Relaxed structures: Cmcm Fe3Al2Si4(010) on Fm-3m Pb(110)

1 cell of Fe3Al2Si4(010) on 2 of Pb(110), with [100] along [1-10]; the film is strained by −0.4% and −3.1% in the plane and +1.7% along its normal. The learned potential PET-MAD placed the film on the substrate, for up to three pairs of terminations. DFT then relaxed up to 6 Å on each side of the interface, with the rest of the substrate held and the rest of the film rigid, and the same atoms of each slab alone.

The interface (8 Al, 12 Fe, 14 Pb and 16 Si atoms), relaxed in r2SCAN+rVV10:
50
Lattice="3.5091 0 0 0 9.9252 0 0 0 38.4" pbc="T T F"
Pb 3.505 4.96 7.15
Pb 3.505 9.923 7.15
Pb 1.746 2.477 8.633
Pb 1.746 7.439 8.633
Pb 0.004 0.001 10.464
Pb 0.004 4.963 10.464
Pb 1.754 2.481 12.198
Pb 1.754 7.444 12.198
Pb 0.053 0.025 13.813
Pb 0.092 5.011 13.822
Pb 2.021 7.059 16.064
Pb 2.018 1.258 16.554
Pb 0.363 4.199 17.016
Pb 0.32 8.995 18.307
Al 2.105 5.716 18.983
Al 2.107 2.798 19.06
Fe 0.351 4.226 20.2
Fe 2.105 0.516 20.26
Fe 2.106 7.919 20.287
Si 0.351 1.905 20.586
Si 0.352 6.522 20.597
Si 0.352 9.189 21.187
Si 2.107 4.22 21.577
Si 2.107 1.569 22.273
Si 2.107 6.859 22.284
Fe 0.352 2.984 22.688
Fe 0.352 5.442 22.696
Fe 2.107 9.179 22.726
Al 0.352 0.65 23.816
Al 0.352 7.782 23.82
Si 2.107 4.214 23.953
Si 2.107 9.178 25.105
Al 0.352 2.803 25.229
Al 0.352 5.627 25.229
Fe 0.352 0.491 26.346
Fe 2.108 4.216 26.3
Fe 0.351 7.941 26.348
Si 2.107 1.891 26.752
Si 2.106 6.538 26.751
Si 2.104 9.181 27.464
Si 0.352 4.217 27.693
Si 0.351 1.555 28.453
Si 0.351 6.877 28.454
Fe 2.106 2.991 28.771
Fe 2.105 5.444 28.774
Fe 0.349 9.178 28.816
Si 0.353 4.218 30.025
Al 2.104 0.723 30.067
Al 2.104 7.703 30.071
Si 0.352 9.175 31.212

The strained slab of Cmcm Fe3Al2Si4(010) alone (8 Al, 12 Fe and 16 Si atoms), relaxed in r2SCAN+rVV10:
36
Lattice="3.5091 0 0 0 9.9252 0 0 0 25.6" pbc="T T F"
Al 2.129 2.808 6.708
Al 2.129 5.577 6.708
Fe 2.129 0.532 7.827
Fe 0.375 4.193 7.821
Fe 2.129 7.853 7.827
Si 0.375 1.879 8.182
Si 0.375 6.506 8.182
Si 0.375 9.155 8.655
Si 2.129 4.193 9.214
Si 2.129 1.518 9.855
Si 2.129 6.867 9.855
Fe 0.375 2.957 10.293
Fe 0.375 5.428 10.293
Fe 2.129 9.155 10.347
Al 0.375 0.627 11.403
Al 0.375 7.757 11.403
Si 2.13 4.192 11.563
Si 2.13 9.154 12.704
Al 0.375 2.78 12.828
Al 0.375 5.603 12.828
Fe 0.375 0.467 13.945
Fe 2.131 4.192 13.899
Fe 0.374 7.918 13.947
Si 2.13 1.868 14.351
Si 2.129 6.515 14.35
Si 2.127 9.157 15.063
Si 0.375 4.193 15.292
Si 0.374 1.531 16.052
Si 0.374 6.853 16.054
Fe 2.129 2.968 16.37
Fe 2.128 5.42 16.373
Fe 0.372 9.155 16.415
Si 0.376 4.194 17.624
Al 2.127 0.699 17.666
Al 2.127 7.679 17.67
Si 0.375 9.152 18.811

The interface (8 Al, 12 Fe, 14 Pb and 16 Si atoms), relaxed in r2SCAN+rVV10:
50
Lattice="3.5091 0 0 0 9.9252 0 0 0 38.4" pbc="T T F"
Pb 3.505 4.96 7.491
Pb 3.505 9.923 7.491
Pb 1.746 2.477 8.974
Pb 1.746 7.439 8.974
Pb 0.004 0.001 10.805
Pb 0.004 4.963 10.805
Pb 1.754 2.481 12.539
Pb 1.754 7.444 12.539
Pb 0.076 4.94 14.185
Pb 0.04 0.307 14.375
Pb 1.958 7.582 15.731
Pb 1.954 1.794 17.153
Pb 2.049 5.101 17.961
Pb 0.237 8.918 18.18
Si 2.039 0.905 19.845
Al 0.293 3.697 19.876
Al 0.295 6.594 19.926
Fe 2.047 5.277 21.119
Fe 0.292 9.045 21.093
Fe 0.289 1.581 21.231
Si 2.047 7.606 21.442
Si 2.046 3.009 21.546
Si 2.046 0.281 22.192
Si 0.293 5.311 22.478
Si 0.293 7.962 23.145
Si 0.292 2.671 23.225
Fe 0.292 0.334 23.641
Fe 2.047 4.093 23.617
Fe 2.047 6.55 23.572
Al 2.047 1.727 24.737
Al 2.047 8.859 24.718
Si 0.293 5.309 24.859
Si 0.292 0.338 26
Al 2.047 3.896 26.127
Al 2.048 6.706 26.128
Fe 0.294 5.301 27.215
Fe 2.048 1.582 27.261
Fe 2.047 9.018 27.263
Si 0.293 2.985 27.658
Si 0.292 7.613 27.66
Si 0.293 0.338 28.334
Si 2.047 5.301 28.619
Si 2.047 2.655 29.369
Si 2.048 7.945 29.37
Fe 2.048 0.338 29.727
Fe 0.291 4.064 29.693
Fe 0.29 6.539 29.7
Al 0.288 1.707 30.822
Al 0.291 8.893 30.823
Si 2.049 5.3 30.953

The strained slab of Cmcm Fe3Al2Si4(010) alone (8 Al, 12 Fe and 16 Si atoms), relaxed in r2SCAN+rVV10:
36
Lattice="3.5091 0 0 0 9.9252 0 0 0 25.6" pbc="T T F"
Si 2.056 0.317 7.269
Al 0.301 3.908 7.394
Al 0.301 6.669 7.396
Fe 2.056 5.29 8.44
Fe 0.301 1.549 8.508
Fe 0.301 9.031 8.509
Si 2.056 2.958 8.822
Si 2.056 7.621 8.823
Si 2.056 0.33 9.632
Si 0.301 5.289 9.835
Si 0.301 2.633 10.533
Si 0.301 7.946 10.534
Fe 2.056 4.059 10.937
Fe 2.056 6.52 10.938
Fe 0.301 0.327 11.022
Al 2.056 1.73 12.092
Al 2.056 8.85 12.092
Si 0.302 5.29 12.216
Si 0.301 0.327 13.36
Al 2.056 3.885 13.487
Al 2.057 6.695 13.488
Fe 2.057 1.572 14.621
Fe 0.303 5.29 14.576
Fe 2.056 9.007 14.624
Si 0.302 2.974 15.018
Si 0.301 7.603 15.02
Si 0.301 0.327 15.694
Si 2.056 5.29 15.979
Si 2.055 2.644 16.73
Si 2.057 7.934 16.731
Fe 2.057 0.327 17.087
Fe 0.299 4.053 17.053
Fe 0.299 6.528 17.06
Al 0.297 1.696 18.182
Al 0.3 8.883 18.183
Si 2.058 5.289 18.314

The interface (8 Al, 12 Fe, 14 Pb and 16 Si atoms), relaxed in r2SCAN+rVV10:
50
Lattice="3.5091 0 0 0 9.9252 0 0 0 38.4" pbc="T T F"
Pb 3.505 4.96 7.377
Pb 3.505 9.923 7.377
Pb 1.746 2.477 8.859
Pb 1.746 7.439 8.859
Pb 0.004 0.001 10.69
Pb 0.004 4.963 10.69
Pb 1.754 2.481 12.424
Pb 1.754 7.444 12.424
Pb 3.358 0.075 14.089
Pb 0.225 4.67 14.365
Pb 1.396 7.593 15.725
Pb 2.1 2.353 16.275
Pb 3.127 5.501 17.684
Pb 0.109 9.335 18.297
Si 2.879 2.886 18.974
Si 2.842 7.329 20.083
Al 1.07 1.486 20.19
Al 1.078 4.399 20.183
Fe 2.804 2.897 21.401
Fe 1.043 9.081 21.391
Fe 1.079 6.604 21.492
Si 2.806 0.574 21.766
Si 2.829 5.183 21.831
Si 2.814 7.896 22.445
Si 1.058 2.874 22.769
Si 1.057 0.218 23.451
Si 1.068 5.523 23.504
Fe 2.812 1.639 23.868
Fe 2.818 4.092 23.905
Fe 1.062 7.849 23.915
Al 2.819 6.439 25.038
Al 2.815 9.258 25.025
Si 1.062 2.88 25.171
Si 1.062 7.844 26.277
Al 2.817 1.492 26.436
Al 2.817 4.274 26.437
Fe 1.063 2.883 27.512
Fe 2.816 6.596 27.54
Fe 2.817 9.094 27.537
Si 1.062 0.585 27.961
Si 1.062 5.175 27.964
Si 1.062 7.845 28.599
Si 2.817 2.882 29.165
Si 2.815 0.242 29.647
Si 2.817 5.524 29.65
Fe 1.06 1.591 29.982
Fe 1.061 4.176 29.988
Fe 2.817 7.846 29.979
Al 1.061 6.492 31.076
Al 1.057 9.195 31.074

The strained slab of Cmcm Fe3Al2Si4(010) alone (8 Al, 12 Fe and 16 Si atoms), relaxed in r2SCAN+rVV10:
36
Lattice="3.5091 0 0 0 9.9252 0 0 0 25.6" pbc="T T F"
Si 2.872 2.869 6.63
Al 1.117 1.432 7.867
Al 1.117 4.314 7.86
Si 2.872 7.891 7.906
Fe 2.872 2.871 9.192
Fe 1.117 6.613 9.163
Fe 1.117 9.056 9.168
Si 2.872 0.577 9.486
Si 2.872 5.169 9.48
Si 2.872 7.821 10.266
Si 1.117 2.874 10.515
Si 1.117 0.216 11.192
Si 1.117 5.531 11.187
Fe 2.872 1.636 11.618
Fe 2.872 4.111 11.616
Fe 1.117 7.835 11.673
Al 2.872 6.409 12.769
Al 2.872 9.259 12.77
Si 1.118 2.87 12.908
Si 1.117 7.834 14.014
Al 2.872 1.482 14.173
Al 2.872 4.263 14.175
Fe 1.118 2.872 15.249
Fe 2.872 6.585 15.277
Fe 2.872 9.084 15.275
Si 1.117 0.575 15.698
Si 1.118 5.165 15.701
Si 1.117 7.834 16.336
Si 2.872 2.872 16.903
Si 2.87 0.231 17.385
Si 2.872 5.513 17.387
Fe 1.115 1.581 17.72
Fe 1.116 4.166 17.725
Fe 2.872 7.835 17.716
Al 1.116 6.482 18.814
Al 1.112 9.185 18.811
